Relaxed point defects in SrPdO3 (C2/c)

Each is one defect in a periodic cell, named by the atoms that it adds and removes. Nearby atoms may have rearranged, and its site needn't be the most stable one. Unless it was free, the lattice is the bulk crystal's, which may come from another functional.

Sr in place of one Pd atom (O54Pd17Sr19, charge -2), loosely relaxed in r2SCAN:
90
Lattice="0 -9.6133 0 8.3575 -4.8066 -0.01 -0.8274 0 14.1797" pbc="T T T"
Pd 5.563 -9.614 -0.004
Pd 2.793 -4.806 -0.004
Sr 0.001 -0.002 0.002
O 7.294 -10.434 0.661
O 4.464 -5.745 0.655
O 1.82 -10.584 0.906
Sr 5.662 -3.317 1.333
Sr -0.041 -3.178 1.348
O 4.636 -10.667 1.449
Sr 2.753 -8.051 1.401
O 0.196 -7.926 1.414
O 5.839 -8.242 1.453
O 1.767 -5.75 1.451
O 7.033 -5.748 1.521
O 3.198 -3.476 1.452
Pd 2.921 -11.302 2.266
Pd 5.44 -6.453 2.284
Pd -0.017 -6.263 2.282
O 1.363 -2.331 3.342
O 6.869 -11.834 3.366
Sr -0.171 -9.569 3.517
O 3.947 -7.145 3.451
O 2.667 -9.709 3.565
Sr 5.392 -9.608 3.576
O 5.295 -4.89 3.603
Sr 2.587 -4.758 3.587
O 8.116 -9.551 3.691
O 6.593 -7.117 3.794
O 1.098 -6.99 3.795
O 3.954 -11.968 3.894
Pd 7.97 -11.169 4.928
Pd 5.135 -6.434 4.935
Pd 2.437 -1.624 4.915
O 7.729 -13.047 5.634
O 6.193 -10.665 5.726
O 4.88 -8.265 5.67
Sr 2.391 -8.096 5.654
Sr 7.96 -8.005 5.706
O 3.387 -5.818 5.718
O 2.057 -3.409 5.703
Sr 5.249 -3.316 5.72
O 0.659 -0.94 5.655
O 6.272 -5.751 6.445
O 3.439 -10.466 6.457
O 0.665 -5.664 6.476
Pd 5.16 -9.628 7.082
Pd 2.369 -4.794 7.091
Pd -0.414 -0.002 7.091
O 6.867 -8.765 7.697
O 1.258 -8.675 7.728
O 4.089 -3.957 7.717
O 1.335 -3.758 8.446
O 6.87 -13.482 8.517
Sr 2.28 -11.106 8.453
O 5.47 -11.013 8.469
O 4.142 -8.603 8.455
Sr -0.433 -6.417 8.467
Sr 5.137 -6.325 8.519
O 2.65 -6.156 8.502
O -0.202 -1.377 8.538
Pd 2.394 -7.988 9.238
Pd -0.442 -3.255 9.246
Pd 5.092 -12.799 9.257
O 3.575 -2.455 10.28
O 6.428 -7.435 10.376
O 0.937 -7.304 10.378
O -0.586 -4.872 10.484
Sr 4.941 -9.664 10.586
O 2.234 -9.53 10.57
Sr 2.137 -4.815 10.597
O 4.866 -4.712 10.608
O 3.581 -7.276 10.723
Sr 7.703 -4.853 10.655
O 6.167 -12.089 10.829
O 0.661 -2.587 10.805
Pd 7.546 -8.156 11.889
Pd 2.087 -7.968 11.89
Pd 4.611 -3.119 11.907
O 4.333 -10.946 12.721
O 0.495 -8.674 12.651
O 5.761 -8.667 12.722
O 7.328 -6.49 12.75
O 1.682 -6.179 12.723
O 2.898 -3.76 12.723
Sr 7.566 -11.248 12.83
Sr 1.867 -11.112 12.843
Sr 4.775 -6.366 12.768
O 5.715 -3.829 13.269
O 3.061 -8.683 13.517
O 0.248 -3.957 13.514

Pd in place of one O atom (O53Pd19Sr18, charge +2), loosely relaxed in r2SCAN:
90
Lattice="0 -9.6133 0 8.3575 -4.8066 -0.01 -0.8274 0 14.1797" pbc="T T T"
Pd 0.043 -9.622 0.047
O 1.776 -10.443 0.631
O 4.407 -5.814 0.567
O 7.302 -10.319 0.679
Sr 2.833 -7.904 0.77
O 4.56 -10.67 1.343
O 5.707 -8.245 1.399
O 7.213 -5.788 1.398
O 1.73 -5.7 1.448
O 3.126 -3.366 1.374
Sr 5.589 -3.287 1.413
Sr -0.079 -3.241 1.38
O 0.365 -8.239 1.649
Pd 2.78 -11.174 2.176
Pd -0.02 -6.354 2.226
Pd 5.418 -6.438 2.153
Pd 1.7 -7.864 3.33
O 1.27 -2.2 3.312
O 6.899 -11.892 3.354
O 3.853 -7.123 3.36
Sr 5.338 -9.608 3.52
O 5.25 -4.888 3.5
Sr 2.597 -4.594 3.523
O 2.701 -9.636 3.577
O -0.131 -4.847 3.586
O 6.516 -7.171 3.706
Sr 7.873 -5.048 3.666
O 3.862 -11.872 3.776
Pd 8.041 -11.231 4.869
Pd 5.078 -6.424 4.859
Pd 2.372 -1.581 4.916
O 7.875 -13.08 5.58
O 3.374 -5.705 5.619
O 6.265 -10.563 5.702
O 4.916 -8.25 5.658
Sr 7.86 -8.142 5.68
O 1.992 -3.395 5.678
Sr 5.212 -3.225 5.734
O 0.59 -1.117 5.755
Sr 2.508 -7.995 6.184
O 6.185 -5.56 6.304
O 0.79 -5.895 6.445
O 3.472 -10.572 6.472
Pd 5.153 -9.628 7.116
Pd 2.34 -4.789 7.078
Pd 7.916 -4.823 7.06
O 4.012 -3.858 7.744
O 6.816 -8.726 7.775
O 1.27 -9.011 7.914
O 6.87 -13.335 8.386
O 4.055 -8.543 8.404
O 2.727 -6.25 8.383
Sr 5.218 -6.302 8.443
Sr -0.497 -6.26 8.513
O 1.229 -3.948 8.538
Sr 2.276 -1.662 8.483
O -0.311 -1.395 8.527
O 5.362 -10.947 8.577
Pd 5.121 -12.804 9.271
Pd 2.306 -7.996 9.277
Pd -0.492 -3.208 9.321
O 0.858 -7.264 10.413
O 6.418 -7.309 10.466
O 3.671 -2.544 10.459
Sr -0.574 -9.562 10.595
O 2.136 -9.521 10.604
Sr 2.179 -4.873 10.621
O 4.992 -4.755 10.584
Sr 4.879 -9.564 10.67
O 7.701 -9.526 10.692
O 6.281 -12.148 10.791
O 3.431 -7.268 10.799
O 0.669 -2.509 10.817
Pd 1.986 -7.995 11.932
Pd 7.572 -7.969 11.993
Pd 4.843 -3.228 11.962
O 4.649 -11.024 12.721
Sr 4.855 -6.254 12.703
O 7.341 -6.092 12.713
O 3.102 -3.945 12.723
Sr 7.468 -11.115 12.771
O 5.814 -8.53 12.82
O 1.604 -6.235 12.843
Sr 2.051 -1.665 12.784
O 0.271 -8.518 12.898
O 3.09 -9.039 13.199
O 5.943 -13.426 13.547
O 0.32 -3.79 13.537
Pd 4.768 -9.622 14.148
Pd 1.965 -4.766 14.165

Pd in place of one O atom (O53Pd19Sr18, charge +4), loosely relaxed in r2SCAN:
90
Lattice="0 -9.6133 0 8.3575 -4.8066 -0.01 -0.8274 0 14.1797" pbc="T T T"
Pd 0.882 -5.916 0.203
O 1.727 -10.504 0.655
O 4.394 -5.874 0.718
O 7.341 -10.451 0.795
O 0.582 -7.748 1.039
Sr 5.63 -12.824 1.429
O 4.582 -10.544 1.401
Sr 3.046 -8.21 1.421
O 5.874 -8.156 1.387
Sr -0.06 -2.863 1.369
O 7.279 -5.323 1.53
O 3.121 -3.473 1.507
Pd 2.817 -11.209 2.197
Pd 5.602 -6.304 2.228
Pd -0.099 -6.424 2.414
O 4.119 -7.039 3.325
O 1.343 -2.29 3.326
O 6.853 -12.005 3.495
O 2.605 -9.674 3.502
Sr 5.428 -9.557 3.587
O 5.364 -4.826 3.592
O 3.911 -11.881 3.727
O 8.083 -9.717 3.693
Sr -0.185 -9.554 3.727
O 6.707 -7.016 3.736
Sr 2.548 -4.774 3.652
O 1.08 -7.101 3.858
Pd 5.214 -6.393 4.914
Pd 2.438 -1.59 4.889
Pd 7.956 -11.239 5.05
O 4.965 -8.228 5.65
O 3.424 -5.825 5.704
O 2.14 -3.411 5.659
Sr 5.102 -3.247 5.68
O 0.73 -0.935 5.723
O 7.547 -13.031 5.816
O 6.183 -10.643 5.757
Sr 2.461 -8.106 5.792
Sr 7.965 -8.009 5.838
O 3.447 -10.422 6.404
O 6.419 -5.961 6.433
O 0.587 -5.559 6.496
Pd 5.14 -9.611 7.099
Pd 2.342 -4.819 7.086
Pd 7.935 -4.843 7.119
O 4.036 -4.019 7.667
O 1.111 -8.505 7.783
O 6.869 -8.867 7.864
Sr 7.792 -11.292 8.382
Sr 2.388 -11.148 8.437
O 4.03 -8.578 8.445
Sr 5.127 -6.361 8.432
O 6.754 -13.638 8.5
O 5.259 -11.045 8.489
O 2.634 -6.176 8.51
O 1.331 -3.781 8.497
O -0.058 -1.439 8.506
Pd 5.004 -3.297 9.19
Pd 2.303 -7.968 9.276
Pd -0.416 -3.209 9.335
O 3.601 -2.57 10.405
Sr 4.928 -9.564 10.542
O 0.847 -7.281 10.48
O 6.505 -7.301 10.54
Sr 7.711 -4.98 10.547
O 6.146 -12.26 10.604
O 2.184 -9.507 10.627
Sr 2.137 -4.837 10.574
O 4.866 -4.809 10.606
O -0.602 -4.723 10.688
O 3.432 -7.274 10.845
O 0.694 -2.51 10.924
Pd 4.776 -3.243 11.908
Pd 1.992 -8.024 11.968
Sr 7.428 -11.425 12.147
Pd 7.591 -8.038 12.058
O 0.28 -8.872 12.606
Sr 2.096 -11.051 12.736
O 4.66 -10.984 12.665
O 5.813 -8.646 12.714
O 3.055 -3.773 12.674
Sr 4.755 -6.398 12.769
O 1.596 -6.302 13.059
O 7.124 -6.41 13.224
O 5.92 -13.439 13.446
O 3.121 -8.79 13.465
O 0.33 -4.041 13.65
Pd 4.831 -9.587 14.13
Pd -0.757 -9.535 14.154
Pd 2.232 -4.663 14.173

Pd in place of one O atom (O53Pd19Sr18, charge -2), loosely relaxed in r2SCAN:
90
Lattice="0 -9.6133 0 8.3575 -4.8066 -0.01 -0.8274 0 14.1797" pbc="T T T"
O 4.39 -5.936 0.546
O 1.8 -10.371 0.616
O 7.174 -10.525 0.766
Sr 2.769 -7.961 0.825
O 7.331 -5.907 1.315
O 3.267 -3.324 1.299
Sr 5.722 -12.716 1.369
O 4.519 -10.526 1.435
O 5.819 -8.248 1.412
Sr -0.053 -3.384 1.442
O 0.297 -8.293 1.48
O 1.781 -5.638 1.471
Pd 5.519 -6.429 2.127
Pd 2.773 -11.148 2.18
Pd 0.094 -6.43 2.227
O 3.988 -7.102 3.287
O 1.284 -2.264 3.301
O 6.998 -11.957 3.376
O 5.351 -4.844 3.487
Sr 2.707 -4.536 3.484
O 2.518 -9.605 3.616
Sr 5.374 -9.605 3.582
Pd 1.947 -7.598 3.595
Sr 8.051 -4.965 3.557
O 0.008 -4.918 3.604
O 6.623 -7.135 3.71
O 3.882 -11.808 3.797
Pd 5.153 -6.39 4.838
Pd -0.163 -6.526 4.881
Pd 2.346 -1.578 4.921
O 7.794 -13.13 5.608
O 3.425 -5.69 5.589
Sr 5.297 -12.804 5.701
Sr 7.893 -8.259 5.664
O 4.903 -8.217 5.654
O 2.015 -3.429 5.659
O 6.297 -10.526 5.846
O 0.543 -1.186 5.773
Sr 2.533 -7.945 6.293
O 6.145 -5.551 6.367
O 3.358 -10.412 6.457
O 0.823 -5.893 6.481
Pd 5.089 -9.614 7.109
Pd 7.896 -4.855 7.063
Pd 2.384 -4.787 7.059
O 3.905 -3.604 7.693
O 6.735 -8.625 7.783
O 1.243 -9.012 7.94
O 6.839 -13.307 8.342
Sr 7.768 -11.036 8.424
O 2.802 -6.234 8.378
O 4.017 -8.574 8.523
Sr 5.262 -6.415 8.488
O 1.218 -3.941 8.5
Sr 2.254 -1.643 8.474
O 5.288 -10.922 8.595
O -0.385 -1.401 8.575
Pd 5.096 -12.799 9.247
Pd 2.278 -7.955 9.299
Pd -0.49 -3.235 9.334
O 0.753 -7.204 10.324
O 3.63 -2.551 10.429
O 6.393 -7.398 10.49
O 4.97 -4.796 10.523
Sr -0.6 -9.522 10.572
O 2.054 -9.496 10.603
Sr 2.122 -4.903 10.595
Sr 4.765 -9.591 10.735
O 7.731 -9.591 10.689
O 6.249 -12.171 10.795
O 3.37 -7.225 10.833
O 0.693 -2.55 10.816
Pd 1.865 -7.938 11.925
Pd 4.782 -3.275 11.926
Pd 7.59 -8.007 11.991
Sr 4.87 -6.346 12.714
O 7.367 -6.138 12.66
O 3.055 -3.977 12.66
O 4.549 -11.11 12.792
Sr 7.373 -11.109 12.78
O 5.861 -8.65 12.804
O 0.159 -8.502 12.813
Sr 2.018 -1.648 12.789
O 1.485 -6.214 12.859
O 3.086 -8.917 13.13
O 5.812 -4.012 13.494
O 0.392 -3.691 13.566
Pd 4.742 -9.616 14.172
Pd 2.002 -4.777 14.162
Pd -0.799 -0.027 14.175

Pd in place of one O atom (O53Pd19Sr18, charge +1, atomic moments summing to 0.9 μB), loosely relaxed in r2SCAN:
90
Lattice="0 -9.6133 0 8.3575 -4.8066 -0.01 -0.8274 0 14.1797" pbc="T T T"
Pd 0.059 -9.617 0.045
O 7.327 -10.323 0.636
O 4.423 -5.812 0.566
O 1.818 -10.373 0.652
Sr 2.853 -7.895 0.81
O 4.584 -10.671 1.361
O 5.724 -8.257 1.41
O 7.243 -5.793 1.39
O 1.732 -5.681 1.439
O 3.156 -3.365 1.385
Sr -0.071 -3.254 1.385
Sr 5.617 -3.295 1.406
O 0.365 -8.237 1.574
Pd 2.797 -11.17 2.183
Pd -0.019 -6.356 2.192
Pd 5.44 -6.441 2.155
O 6.923 -11.911 3.336
O 3.879 -7.111 3.324
O 1.279 -2.213 3.3
Pd 1.66 -7.843 3.356
Sr 5.337 -9.618 3.546
O 5.274 -4.888 3.498
Sr 2.61 -4.611 3.523
O 2.681 -9.635 3.61
O -0.094 -4.872 3.573
O 6.534 -7.178 3.712
Sr 7.896 -5.047 3.668
O 3.866 -11.876 3.788
Pd -0.254 -6.468 4.852
Pd 5.086 -6.425 4.856
Pd 2.366 -1.596 4.919
O 7.787 -13.097 5.593
O 3.373 -5.731 5.62
Sr 5.234 -12.813 5.746
O 6.275 -10.53 5.74
O 4.88 -8.245 5.656
Sr 7.865 -8.206 5.683
O 1.991 -3.419 5.666
O 0.576 -1.152 5.765
Sr 2.488 -8.009 6.185
O 6.161 -5.565 6.323
O 0.782 -5.887 6.448
O 3.431 -10.533 6.47
Pd 5.126 -9.63 7.106
Pd 2.346 -4.802 7.074
Pd 7.907 -4.842 7.061
O 3.953 -3.758 7.729
O 6.76 -8.662 7.779
O 1.257 -9.014 7.925
O 6.861 -13.331 8.369
O 4.034 -8.558 8.441
O 2.737 -6.237 8.401
Sr 7.844 -11.066 8.482
Sr 5.225 -6.35 8.451
O 1.211 -3.961 8.527
Sr 2.265 -1.668 8.477
O -0.345 -1.398 8.55
O 5.354 -10.948 8.568
Pd 5.113 -12.809 9.256
Pd 2.301 -7.984 9.288
Pd -0.498 -3.222 9.329
O 0.841 -7.253 10.426
O 3.664 -2.549 10.448
O 6.407 -7.342 10.482
Sr -0.576 -9.561 10.59
O 2.131 -9.51 10.619
Sr 2.167 -4.87 10.62
O 4.986 -4.763 10.574
Sr 4.871 -9.569 10.667
O 7.706 -9.55 10.699
O 6.276 -12.162 10.777
O 3.43 -7.257 10.806
O 0.67 -2.524 10.817
Pd 1.98 -7.979 11.942
Pd 7.576 -7.98 12.002
Pd 4.832 -3.23 11.952
Sr 7.46 -11.165 12.74
O 4.636 -11.024 12.715
Sr 4.866 -6.253 12.698
O 7.348 -6.106 12.71
O 3.103 -3.937 12.72
O 5.813 -8.53 12.826
Sr 2.034 -1.648 12.788
O 0.268 -8.541 12.859
O 1.585 -6.215 12.851
O 3.087 -9.019 13.221
O 5.956 -13.421 13.528
O 0.419 -3.639 13.544
Pd 4.775 -9.623 14.149
Pd 1.972 -4.755 14.172

Pd in place of one O atom (O53Pd19Sr18, charge +3, atomic moments summing to 0.9 μB), loosely relaxed in r2SCAN:
90
Lattice="0 -9.6133 0 8.3575 -4.8066 -0.01 -0.8274 0 14.1797" pbc="T T T"
Pd 3.041 -4.714 0.02
Pd 0.921 -5.886 0.285
O 7.255 -10.615 0.706
O 1.734 -10.512 0.658
O 4.415 -5.925 0.695
O 0.605 -7.746 1.066
Sr 5.628 -12.829 1.41
O 4.562 -10.553 1.396
Sr 3.059 -8.212 1.408
O 5.879 -8.195 1.412
Sr -0.064 -2.849 1.368
O 7.267 -5.326 1.529
O 3.131 -3.495 1.533
Pd 2.81 -11.22 2.205
Pd 5.599 -6.332 2.231
Pd -0.137 -6.407 2.396
O 4.109 -7.048 3.329
O 1.33 -2.293 3.331
O 6.797 -12.013 3.541
O 2.594 -9.667 3.503
Sr 5.407 -9.578 3.595
O 5.353 -4.838 3.583
O 3.9 -11.881 3.74
O 8.031 -9.702 3.693
Sr -0.199 -9.527 3.718
Sr 2.513 -4.776 3.652
O 6.709 -7.014 3.752
O 1.056 -7.072 3.855
Pd 5.205 -6.394 4.909
Pd 2.427 -1.585 4.883
Pd 7.935 -11.228 5.036
O 4.952 -8.224 5.655
O 3.415 -5.817 5.699
O 2.13 -3.401 5.666
Sr 5.105 -3.251 5.655
O 0.72 -0.924 5.709
O 7.55 -13.028 5.819
O 6.167 -10.645 5.769
Sr 2.448 -8.095 5.77
Sr 7.957 -8.003 5.836
O 3.435 -10.409 6.404
O 6.419 -5.967 6.43
O 0.585 -5.537 6.483
Pd 5.137 -9.604 7.102
Pd 2.341 -4.813 7.088
Pd 7.938 -4.842 7.115
O 4.05 -4.024 7.665
O 1.114 -8.498 7.777
O 6.87 -8.861 7.871
Sr 7.806 -11.286 8.381
Sr 2.399 -11.152 8.444
Sr 5.122 -6.348 8.436
O 6.769 -13.637 8.498
O 5.266 -11.032 8.486
O 4.042 -8.571 8.451
O 2.63 -6.168 8.513
O 1.338 -3.782 8.512
O -0.047 -1.443 8.502
Pd 5.026 -3.283 9.187
Pd 2.311 -7.967 9.274
Pd -0.411 -3.207 9.35
O 3.614 -2.564 10.39
Sr 4.944 -9.557 10.549
O 0.846 -7.288 10.461
O 6.511 -7.292 10.548
Sr 7.737 -4.97 10.541
O 6.189 -12.229 10.578
O 2.197 -9.515 10.614
Sr 2.149 -4.83 10.603
O 4.897 -4.8 10.587
O -0.601 -4.721 10.699
O 3.439 -7.27 10.833
O 0.703 -2.514 10.935
Pd 4.796 -3.225 11.882
Pd 1.997 -8.013 11.959
Pd 7.596 -8.035 12.074
Sr 7.442 -11.441 12.178
O 4.663 -10.972 12.639
O 0.299 -8.88 12.612
Sr 2.112 -11.067 12.745
O 5.818 -8.625 12.747
Sr 4.768 -6.354 12.742
O 3.118 -3.774 12.708
O 1.584 -6.265 12.956
O 7.128 -6.424 13.257
O 5.928 -13.445 13.435
O 3.11 -8.803 13.448
O 0.335 -4.029 13.68
Pd 4.829 -9.606 14.132
Pd -0.748 -9.528 14.165

Pd in place of one O atom (O53Pd19Sr18, charge -1, atomic moments summing to 1 μB), loosely relaxed in r2SCAN:
90
Lattice="0 -9.6133 0 8.3575 -4.8066 -0.01 -0.8274 0 14.1797" pbc="T T T"
Pd 5.582 -9.621 -0.007
Pd 0.027 -0.022 0
O 1.786 -10.384 0.623
O 4.384 -5.944 0.558
O 7.207 -10.543 0.691
Sr 2.747 -7.958 0.844
O 7.319 -5.893 1.32
O 3.256 -3.325 1.303
Sr 5.706 -12.75 1.365
O 4.534 -10.544 1.433
O 5.84 -8.26 1.413
Sr -0.035 -3.357 1.424
O 0.28 -8.279 1.478
O 1.755 -5.632 1.476
Pd 5.516 -6.44 2.129
Pd 2.771 -11.144 2.18
Pd 0.046 -6.416 2.214
O 3.993 -7.117 3.293
O 1.284 -2.26 3.298
O 6.974 -11.954 3.371
O 5.342 -4.859 3.469
Sr 2.699 -4.523 3.489
O 2.485 -9.596 3.593
Sr 5.346 -9.591 3.593
Pd 1.928 -7.551 3.586
Sr 8.051 -4.958 3.558
O -0.023 -4.92 3.592
O 6.62 -7.133 3.711
O 3.873 -11.795 3.796
Pd 5.151 -6.387 4.841
Pd -0.184 -6.517 4.875
Pd 2.338 -1.567 4.92
O 7.776 -13.122 5.608
O 3.422 -5.681 5.583
Sr 5.278 -12.797 5.709
O 4.895 -8.203 5.666
Sr 7.887 -8.248 5.665
O 2.012 -3.418 5.661
O 6.291 -10.519 5.823
O 0.539 -1.176 5.766
Sr 2.524 -7.941 6.289
O 6.141 -5.545 6.367
O 3.354 -10.402 6.452
O 0.816 -5.889 6.47
Pd 5.092 -9.614 7.103
Pd 2.379 -4.784 7.057
Pd 7.895 -4.849 7.062
O 3.897 -3.608 7.7
O 6.739 -8.634 7.781
O 1.24 -9.008 7.949
O 6.844 -13.314 8.353
Sr 7.791 -11.046 8.437
O 2.793 -6.239 8.376
O 4.019 -8.577 8.518
Sr 5.26 -6.412 8.486
O 1.218 -3.952 8.505
Sr 2.257 -1.648 8.469
O 5.307 -10.929 8.58
O -0.379 -1.399 8.568
Pd 5.098 -12.8 9.243
Pd 2.288 -7.962 9.31
Pd -0.488 -3.233 9.326
O 0.784 -7.22 10.382
O 3.638 -2.549 10.432
O 6.402 -7.39 10.488
O 4.968 -4.786 10.535
Sr -0.59 -9.537 10.578
O 2.083 -9.499 10.62
Sr 2.14 -4.896 10.596
Sr 4.796 -9.602 10.713
O -0.623 -4.776 10.686
O 6.249 -12.173 10.79
O 3.396 -7.238 10.838
O 0.689 -2.545 10.813
Pd 1.908 -7.955 11.941
Pd 4.789 -3.267 11.933
Pd 7.592 -8.007 11.99
Sr 7.411 -11.123 12.733
Sr 4.88 -6.331 12.721
O 7.375 -6.141 12.668
O 3.066 -3.985 12.672
O 4.542 -11.096 12.781
O 5.856 -8.644 12.8
O 0.188 -8.516 12.822
Sr 2.011 -1.665 12.8
O 1.512 -6.228 12.875
O 3.066 -8.965 13.194
O 5.819 -4.014 13.491
O 0.401 -3.699 13.555
Pd 2.002 -4.782 14.17

Pd in place of one Sr atom (O54Pd19Sr17, charge +1, atomic moments summing to 0.9 μB), loosely relaxed in r2SCAN:
90
Lattice="0 -9.6133 0 8.3575 -4.8066 -0.01 -0.8274 0 14.1797" pbc="T T T"
Pd 5.488 -9.639 -0.006
Pd 2.766 -4.782 0.062
O 1.801 -10.326 0.669
O 7.397 -10.248 0.665
O 4.561 -5.578 0.671
Pd 7.767 -8.222 0.765
O 7.441 -6.164 1.173
O 4.509 -10.604 1.413
O 0.092 -8.269 1.448
O 5.906 -8.281 1.449
O 1.775 -5.866 1.404
O 3.153 -3.414 1.428
Sr 5.587 -3.272 1.418
Sr 2.676 -8.101 1.464
Pd 2.723 -11.25 2.19
Pd -0.005 -6.355 2.209
Pd 5.603 -6.444 2.184
O 6.841 -11.816 3.326
O 4.114 -7.065 3.296
O 1.297 -2.31 3.361
O 2.571 -9.689 3.546
O 5.464 -4.884 3.465
Sr 2.496 -4.71 3.52
Sr -0.166 -0.095 3.502
Sr 5.351 -9.629 3.609
O -0.167 -4.877 3.622
O 1.065 -7.124 3.711
O 6.668 -7.129 3.743
O 3.86 -11.93 3.751
Pd 7.986 -11.242 4.892
Pd 5.212 -6.4 4.868
Pd 2.403 -1.613 4.897
O 7.704 -13.098 5.603
O 3.48 -5.677 5.613
O 6.228 -10.64 5.727
O 4.891 -8.201 5.676
Sr 7.929 -8.067 5.684
O 2.013 -3.414 5.712
Sr 5.203 -3.311 5.69
O 0.63 -1.024 5.686
Sr 2.385 -8.017 5.759
O 3.432 -10.387 6.411
O 0.836 -5.968 6.431
O 6.238 -5.685 6.416
Pd 5.156 -9.615 7.101
Pd 2.379 -4.826 7.08
Pd 7.944 -4.826 7.065
O 3.941 -3.715 7.731
O 1.323 -8.857 7.792
O 6.889 -8.804 7.75
O 6.861 -13.424 8.446
Sr 2.331 -11.234 8.401
O 5.406 -10.981 8.538
O 4.134 -8.605 8.511
Sr 5.193 -6.359 8.487
Sr -0.448 -6.347 8.465
O 2.734 -6.217 8.484
O 1.272 -3.93 8.523
O -0.192 -1.427 8.515
Pd 5.103 -12.812 9.275
Pd 2.36 -8.02 9.298
Pd -0.452 -3.251 9.3
O 6.436 -7.377 10.445
O 0.882 -7.328 10.436
O 3.634 -2.519 10.425
Sr -0.566 -9.597 10.574
Sr 4.951 -9.625 10.623
Sr 2.17 -4.865 10.63
O 4.93 -4.739 10.635
O 2.183 -9.55 10.674
O 7.722 -9.585 10.695
O 6.228 -12.144 10.822
O 0.667 -2.549 10.846
O 3.467 -7.319 10.858
Pd 1.992 -7.996 12.002
Pd 7.563 -7.98 11.984
Pd 4.751 -3.2 11.971
O 7.289 -6.126 12.647
O 4.457 -10.95 12.715
Sr 7.529 -11.245 12.758
O 0.237 -8.614 12.781
Sr 4.732 -6.258 12.769
O 1.635 -6.158 12.787
O 2.996 -3.837 12.78
Sr 1.942 -1.593 12.798
O 5.863 -8.483 12.989
O 5.922 -13.397 13.501
O 3.133 -8.505 13.571
O 0.266 -3.629 13.703
Pd -0.781 -0.046 14.15
